Relaxed structures: P42/mnm IrO2(100) on Pnma NdRhO3(100)

3 cells of IrO2(100) on 1 of NdRhO3(100), with [01-1] along [001]; the film is strained by +0.4% and −2.4% in the plane and +1.6% along its normal. The learned potential PET-MAD placed the film on the substrate, for up to three pairs of terminations. DFT then relaxed up to 6 Å on each side of the interface, with the rest of the substrate held and the rest of the film rigid, and the same atoms of each slab alone.

The interface (18 Ir, 16 Nd, 84 O and 16 Rh atoms), relaxed in r2SCAN+rVV10:
134
Lattice="5.3421 0 0 0 7.7688 0 0 0 50.4" pbc="T T F"
O 0.737 3.733 6.846
O 4.397 0.103 6.876
Nd 5.318 5.808 7.535
O 2.444 1.857 7.628
O 3.002 5.692 7.995
Rh 2.789 7.741 8.022
Nd 5.215 1.9 8.103
Rh 2.333 3.689 8.096
O 0.981 7.432 9.069
O 0.996 4.467 9.307
O 3.762 3.406 9.652
O 3.641 0.295 9.82
O 0.562 1.937 10.534
Nd 2.575 5.853 10.482
Rh 0.026 0.008 10.865
Rh 0.01 3.849 10.911
O 4.814 5.814 11.081
Nd 2.803 1.961 11.305
O 1.685 4.293 12.073
O 1.685 7.36 12.073
O 4.356 0.408 12.701
O 4.356 3.476 12.701
Nd 0.135 5.827 13.396
O 2.085 1.942 13.648
Rh 2.671 0 13.842
Rh 2.671 3.884 13.842
O 3.257 5.827 14.037
Nd 5.208 1.942 14.289
O 0.986 4.293 14.984
O 0.986 7.36 14.984
O 3.657 0.408 15.612
O 3.657 3.476 15.612
Nd 2.537 5.827 16.308
O 0.586 1.942 16.56
Rh 0 0 16.754
Rh 0 3.884 16.754
O 4.756 5.827 16.948
Nd 2.806 1.942 17.2
O 1.685 4.293 17.896
O 1.685 7.36 17.896
O 4.356 0.408 18.523
O 4.356 3.476 18.523
Nd 0.135 5.827 19.219
O 2.085 1.942 19.471
Rh 2.671 0 19.665
Rh 2.671 3.884 19.665
O 3.257 5.827 19.86
Nd 5.208 1.942 20.111
O 0.986 4.293 20.807
O 0.986 7.36 20.807
O 3.657 0.408 21.435
O 3.657 3.476 21.435
Nd 2.537 5.827 22.131
O 0.586 1.942 22.382
Rh 0 0 22.577
Rh 0 3.884 22.577
O 4.756 5.827 22.771
Nd 2.806 1.942 23.023
O 1.685 4.293 23.718
O 1.685 7.36 23.718
O 4.339 0.382 24.32
O 4.34 3.533 24.333
Nd 0.156 5.789 25.084
O 2.225 1.981 25.467
Rh 2.698 3.996 25.531
Rh 2.678 7.73 25.477
Nd 5.293 1.941 25.707
O 3.272 5.871 25.671
O 0.992 7.378 26.578
O 1.105 4.358 26.814
O 3.634 0.163 27.275
O 3.704 3.911 27.312
O 0.218 1.926 27.92
Nd 2.499 5.961 28.11
Nd 2.621 2 28.257
Rh 0.056 7.766 28.404
Rh 5.313 3.786 28.631
O 5.306 5.788 29.228
O 1.715 0.206 29.488
O 3.932 3.055 29.811
O 1.243 3.021 30.095
O 4.585 0.408 30.169
O 2.864 5.585 30.334
Ir 0.92 1.186 31.065
Ir 2.775 3.816 31.14
Ir 4.516 6.374 31.055
O 2.551 1.976 31.921
O 0.767 7.183 31.902
O 4.35 4.597 31.983
O 5.23 2.018 32.51
O 1.638 4.585 32.519
O 3.472 7.156 32.525
Ir 3.617 1.203 33.34
Ir 1.832 6.39 33.343
Ir 0.061 3.795 33.375
O 2.019 0.409 34.194
O 3.79 2.992 34.202
O 0.24 5.595 34.213
O 4.686 0.416 34.781
O 1.124 2.998 34.795
O 2.896 5.594 34.785
Ir 0.949 1.204 35.63
Ir 2.729 3.795 35.632
Ir 4.507 6.389 35.631
O 2.562 1.995 36.462
O 4.343 4.584 36.462
O 0.781 7.174 36.462
O 5.232 1.998 37.076
O 1.671 4.587 37.076
O 3.451 7.177 37.076
Ir 3.616 1.217 37.906
Ir 0.054 3.807 37.906
Ir 1.835 6.397 37.906
O 2.002 0.429 38.752
O 3.783 3.019 38.752
O 0.221 5.608 38.752
O 4.673 0.428 39.35
O 1.111 3.018 39.35
O 2.892 5.607 39.35
Ir 0.949 1.21 40.197
Ir 2.73 3.8 40.197
Ir 4.511 6.389 40.197
O 2.586 1.979 41.015
O 4.367 4.569 41.015
O 0.806 7.159 41.015
O 5.24 1.983 41.634
O 1.678 4.573 41.634
O 3.459 7.162 41.634
Ir 3.582 1.225 42.47
Ir 0.021 3.815 42.47
Ir 1.802 6.404 42.47
O 2.241 0.25 43.467
O 4.022 2.84 43.467
O 0.46 5.43 43.467

The strained slab of P42/mnm IrO2(100) alone (18 Ir and 36 O atoms), relaxed in r2SCAN+rVV10:
54
Lattice="5.3421 0 0 0 7.7688 0 0 0 26.88" pbc="T T F"
O 4.782 0.322 6.841
O 1.221 2.911 6.841
O 3.002 5.501 6.841
Ir 0.906 1.213 7.747
Ir 2.687 3.802 7.747
Ir 4.467 6.392 7.747
O 2.585 1.962 8.55
O 4.366 4.552 8.55
O 0.804 7.141 8.55
O 5.282 1.957 9.25
O 1.721 4.547 9.25
O 3.501 7.136 9.25
Ir 3.608 1.209 10.018
Ir 0.047 3.798 10.017
Ir 1.827 6.388 10.017
O 1.99 0.426 10.857
O 3.771 3.016 10.857
O 0.209 5.605 10.857
O 4.667 0.425 11.474
O 1.105 3.015 11.474
O 2.886 5.604 11.474
Ir 0.939 1.212 12.305
Ir 2.72 3.801 12.305
Ir 4.501 6.391 12.305
O 2.557 1.997 13.134
O 4.338 4.587 13.134
O 0.776 7.176 13.134
O 5.227 2 13.748
O 1.666 4.59 13.748
O 3.446 7.179 13.748
Ir 3.611 1.22 14.578
Ir 0.05 3.81 14.578
Ir 1.83 6.399 14.578
O 1.997 0.432 15.424
O 3.778 3.021 15.424
O 0.216 5.611 15.424
O 4.668 0.43 16.021
O 1.106 3.02 16.021
O 2.887 5.61 16.021
Ir 0.944 1.212 16.869
Ir 2.725 3.802 16.869
Ir 4.506 6.392 16.869
O 2.581 1.982 17.687
O 4.362 4.571 17.687
O 0.801 7.161 17.687
O 5.235 1.986 18.306
O 1.673 4.575 18.306
O 3.454 7.165 18.306
Ir 3.578 1.228 19.142
Ir 0.016 3.817 19.142
Ir 1.797 6.407 19.142
O 2.236 0.253 20.139
O 4.017 2.842 20.139
O 0.455 5.432 20.139

The interface (18 Ir, 16 Nd, 84 O and 16 Rh atoms), relaxed in r2SCAN+rVV10:
134
Lattice="5.3421 0 0 0 7.7688 0 0 0 50.4" pbc="T T F"
O 4.452 0.139 6.832
O 4.451 3.74 6.835
Nd 0.065 5.823 7.414
O 2.324 1.937 7.655
Rh 2.846 0.076 7.95
Rh 2.843 3.796 7.95
O 3.183 5.822 7.987
Nd 5.3 1.939 8.092
O 1.024 4.241 9.024
O 1.027 7.4 9.026
O 3.646 0.324 9.763
O 3.644 3.563 9.766
Nd 2.526 5.825 10.374
O 0.54 1.94 10.492
Rh 0.02 0.004 10.79
Rh 0.021 3.874 10.792
O 4.812 5.824 10.983
Nd 2.769 1.942 11.267
O 1.685 4.293 11.996
O 1.685 7.36 11.996
O 4.356 0.408 12.624
O 4.356 3.476 12.624
Nd 0.135 5.827 13.319
O 2.085 1.942 13.571
Rh 2.671 0 13.765
Rh 2.671 3.884 13.765
O 3.257 5.827 13.96
Nd 5.208 1.942 14.211
O 0.986 4.293 14.907
O 0.986 7.36 14.907
O 3.657 0.408 15.535
O 3.657 3.476 15.535
Nd 2.537 5.827 16.231
O 0.586 1.942 16.483
Rh 0 0 16.677
Rh 0 3.884 16.677
O 4.756 5.827 16.871
Nd 2.806 1.942 17.123
O 1.685 4.293 17.819
O 1.685 7.36 17.819
O 4.356 0.408 18.446
O 4.356 3.476 18.446
Nd 0.135 5.827 19.142
O 2.085 1.942 19.394
Rh 2.671 0 19.588
Rh 2.671 3.884 19.588
O 3.257 5.827 19.782
Nd 5.208 1.942 20.034
O 0.986 4.293 20.73
O 0.986 7.36 20.73
O 3.657 0.408 21.358
O 3.657 3.476 21.358
Nd 2.537 5.827 22.054
O 0.586 1.942 22.305
Rh 0 0 22.5
Rh 0 3.884 22.5
O 4.756 5.827 22.694
Nd 2.806 1.942 22.946
O 1.685 4.293 23.641
O 1.685 7.36 23.641
O 4.347 3.512 24.244
O 4.353 0.375 24.254
Nd 0.194 5.867 25.003
O 2.176 1.922 25.275
Rh 2.699 3.912 25.415
Rh 2.698 7.7 25.419
O 3.307 5.803 25.599
Nd 5.258 1.984 25.713
O 1.026 4.321 26.549
O 1.167 7.241 26.772
O 3.828 0.225 27.048
O 3.803 3.574 27.163
O 0.541 1.97 27.88
Nd 2.722 5.711 27.963
Nd 2.812 1.788 28.417
Rh 0.044 0.074 28.456
Rh 0.253 3.869 28.456
O 2.142 3.793 29.232
O 4.807 5.947 29.153
O 1.337 0.608 29.828
O 4.107 0.594 29.989
O 2.085 5.983 30.295
O 0.06 3.381 30.402
Ir 3.792 6.628 31.023
Ir 0.203 1.494 31.126
Ir 1.812 4.199 31.131
O 1.753 2.359 31.949
O 3.52 4.878 31.916
O 0.031 7.452 31.913
O 4.417 2.321 32.528
O 2.71 7.471 32.5
O 0.896 4.9 32.654
Ir 2.829 1.53 33.349
Ir 4.575 4.123 33.373
Ir 1.055 6.715 33.377
O 1.221 0.746 34.195
O 2.979 3.32 34.208
O 4.773 5.93 34.219
O 3.888 0.739 34.79
O 0.308 3.341 34.81
O 2.102 5.932 34.821
Ir 0.149 1.537 35.639
Ir 1.927 4.126 35.644
Ir 3.711 6.719 35.647
O 1.763 2.325 36.474
O 3.544 4.915 36.474
O 5.325 7.504 36.474
O 4.434 2.328 37.088
O 0.872 4.918 37.088
O 2.653 7.507 37.088
Ir 2.817 1.548 37.918
Ir 4.598 4.138 37.918
Ir 1.037 6.727 37.918
O 1.203 0.76 38.764
O 2.984 3.349 38.764
O 4.765 5.939 38.764
O 3.874 0.758 39.362
O 0.313 3.348 39.362
O 2.093 5.938 39.362
Ir 0.15 1.54 40.209
Ir 1.931 4.13 40.209
Ir 3.712 6.72 40.209
O 1.788 2.31 41.027
O 3.568 4.899 41.027
O 0.007 7.489 41.027
O 4.441 2.314 41.646
O 0.88 4.903 41.646
O 2.66 7.493 41.646
Ir 2.784 1.556 42.483
Ir 4.564 4.145 42.483
Ir 1.003 6.735 42.483
O 1.442 0.581 43.479
O 3.223 3.17 43.479
O 5.004 5.76 43.479
